Relaxed structures: GaAs/In0.125Al0.125Ga0.75As0.875Sb0.125 on GaAs(001)

Each layer is strained to the substrate's lattice, and an alloy is one quasirandom cell.

Bulk In0.125Al0.125Ga0.75As0.875Sb0.125, strained in its (001) plane (2 Al, 14 As, 12 Ga, 2 In and 2 Sb atoms), relaxed in r2SCAN+rVV10:
32
Lattice="7.9917 0 0 0 7.9917 0 0 0 11.7334" pbc="T T T"
In 4.022 4.007 0.714
Al 7.967 4.023 0.705
Ga 4.043 7.968 0.719
Ga 7.962 7.953 0.708
As 1.997 7.884 2.081
As 1.893 4.124 2.172
As 6.015 7.971 2.178
As 6.101 4.011 2.273
In 1.89 1.985 3.592
Ga 6.08 1.96 3.602
Ga 1.985 6.025 3.688
Ga 6.009 6.029 3.677
As 4.011 6.025 5.116
As 7.978 6.029 5.13
Sb 4.075 1.986 5.193
As 7.886 1.973 5.212
Ga 7.901 4.02 6.543
Ga 4.103 4.115 6.622
Ga 7.972 7.976 6.62
Ga 4.002 7.895 6.704
Sb 1.987 4 8.091
As 6.021 4.024 8.105
As 1.962 7.975 8.073
As 6.02 7.964 8.086
Ga 6.011 1.977 9.509
Ga 6.028 6.011 9.524
Al 1.979 1.876 9.606
Ga 1.962 6.087 9.602
As 4.018 1.889 10.943
As 4.026 6.091 10.912
As 7.97 1.983 11.032
As 7.957 5.999 11.003

A superlattice of the two layers (3 Al, 45 As, 41 Ga, 4 In and 3 Sb atoms), relaxed in r2SCAN:
96
Lattice="7.9917 0 0 0 7.9917 0 0 0 34.5542" pbc="T T T"
Ga 7.976 4.026 0.68
Ga 7.973 7.97 0.71
Ga 4 4.109 0.752
Ga 4.003 7.885 0.754
As 1.976 4.022 2.117
As 6.006 4.041 2.142
As 1.982 7.969 2.125
As 6 7.952 2.154
Ga 1.998 2.001 3.512
Ga 5.99 2.002 3.513
Ga 1.973 5.994 3.561
Ga 6.012 5.994 3.592
As 3.994 2 4.93
As 7.991 1.999 4.934
As 0.004 5.995 4.997
As 3.986 5.994 4.954
Ga 0.001 0.014 6.373
Ga 3.993 0.005 6.353
Ga 0.001 3.984 6.372
Ga 3.993 3.992 6.352
As 2.003 0.006 7.775
As 5.988 0.005 7.773
As 2.004 3.991 7.77
As 5.986 3.992 7.767
Ga 2.003 2.002 9.182
Ga 5.988 2.001 9.183
Ga 2.002 5.991 9.178
Ga 5.99 5.991 9.178
As 0.002 2.007 10.579
As 3.994 2.001 10.596
As 0.001 5.984 10.584
As 3.996 5.991 10.601
Ga 0.004 0.004 11.97
Ga 3.994 0.006 12.005
Ga 0.003 3.991 12.009
Ga 3.995 3.989 12.015
As 1.98 0.006 13.399
As 6.014 0.014 13.384
As 1.999 3.987 13.432
As 5.996 3.98 13.422
Ga 1.979 1.981 14.844
Ga 6.018 1.978 14.843
Ga 1.99 6.007 14.813
Ga 6.005 6.011 14.778
As 3.999 1.91 16.217
As 7.973 5.981 16.214
As 4.017 6.071 16.169
As 0.004 1.999 16.308
In 4.03 4.009 17.725
Al 7.972 4.038 17.692
Ga -0.001 7.938 17.663
Ga 4.017 7.965 17.686
As 1.995 7.88 19.068
As 6.02 7.966 19.117
As 1.892 4.134 19.159
As 6.114 4.016 19.261
Ga 6.091 1.947 20.559
In 1.89 1.988 20.564
Ga 6.013 6.042 20.644
Ga 1.984 6.028 20.672
Sb 4.084 1.982 22.149
As 4.016 6.029 22.083
As 7.976 6.034 22.102
As 7.886 1.97 22.178
Ga 7.897 4.019 23.504
Ga 4.105 4.111 23.575
Ga 7.971 7.978 23.588
Ga 4.003 7.896 23.666
Sb 1.989 3.999 25.044
As 1.964 7.977 25.031
As 6.017 7.965 25.044
As 6.017 4.024 25.06
Ga 6.009 1.979 26.458
Ga 6.023 6.011 26.474
Al 1.98 1.876 26.56
Ga 1.962 6.088 26.554
As 4.02 1.886 27.891
As 7.953 6 27.945
As 4.026 6.092 27.864
As 7.967 1.98 27.975
In 4.022 4.003 29.389
Al 7.969 4.021 29.369
Ga 4.052 7.968 29.402
Ga 7.948 7.953 29.385
As 1.992 7.885 30.736
As 1.889 4.122 30.831
As 6.107 4.01 30.932
As 6.016 7.973 30.881
In 1.887 1.979 32.242
Ga 6.092 1.985 32.287
Ga 1.979 6.029 32.333
Ga 6.012 6.003 32.359
Sb 4.063 2 33.848
As 0.004 6.017 33.793
As 3.989 5.998 33.763
As 7.907 1.985 33.888
